Relaxed crystal structures

MgI2·2H2O (C2/m), relaxed in r2SCAN+rVV10:
{"group": "C2/m", "cell": {"a": 8.305, "b": 9.062, "c": 4.188, "beta": 100.15}, "sites": [["Mg", "2a", 0, 0, 0], ["O", "4g", 0, 0.2216, 0], ["H", "8j", 0.075, 0.2857, 0.1424], ["I", "4i", 0.2539, 0, 0.5719]]}

AlHS (Pnnm), relaxed in r2SCAN+rVV10:
{"group": "Pnnm", "cell": {"a": 4.807, "b": 11.689, "c": 3.635}, "sites": [["Al", "4g", 0.031, 0.1602, 0], ["H", "4g", 0.2423, 0.0576, 0], ["S", "4g", 0.2409, 0.3382, 0]]}

Ca4NH5 (Immm), relaxed in r2SCAN+rVV10:
{"group": "Immm", "cell": {"a": 3.578, "b": 6.507, "c": 12.786}, "sites": [["Ca", "4g", 0, 0.2577, 0], ["Ca", "4i", 0, 0, 0.3061], ["N", "2c", 0.5, 0.5, 0], ["H", "2b", 0, 0.5, 0.5], ["H", "8l", 0, 0.2695, 0.1775]]}

Ca4NH5 (P-3m1), relaxed in r2SCAN+rVV10:
{"group": "P-3m1", "cell": {"a": 3.707, "c": 12.289}, "sites": [["N", "1a", 0, 0, 0], ["Ca", "2d", "1/3", "2/3", 0.0986], ["Ca", "2d", "1/3", "2/3", 0.6065], ["H", "2d", "1/3", "2/3", 0.7823], ["H", "2d", "1/3", "2/3", 0.4043], ["H", "1b", 0, 0, 0.5]]}

Ca4NH5 (R-3m), relaxed in r2SCAN+rVV10:
{"group": "R-3m", "cell": {"a": 3.661, "c": 33.786}, "sites": [["N", "3a", 0, 0, 0], ["Ca", "6c", 0, 0, 0.2974], ["Ca", "6c", 0, 0, 0.128], ["H", "6c", 0, 0, 0.4158], ["H", "6c", 0, 0, 0.2006], ["H", "3b", 0, 0, 0.5]]}

SrH2Cl4 (Fdd2), relaxed in r2SCAN+rVV10:
{"group": "Fdd2", "cell": {"a": 12.573, "b": 14.081, "c": 7.658}, "sites": [["Sr", "8a", 0, 0, 0], ["H", "16b", 0.0283, 0.2235, 0.5227], ["Cl", "16b", 0.0895, 0.1858, 0.0162], ["Cl", "16b", 0.1102, 0.1622, 0.5242]]}

SrH2Cl4 (Fddd), relaxed in r2SCAN+rVV10:
{"group": "Fddd", "origin": 1, "cell": {"a": 7.096, "b": 13.083, "c": 13.275}, "sites": [["Sr", "8a", 0, 0, 0], ["Cl", "32h", 0.3416, 0.0814, 0.1087], ["H", "16g", 0, 0, 0.6138]]}
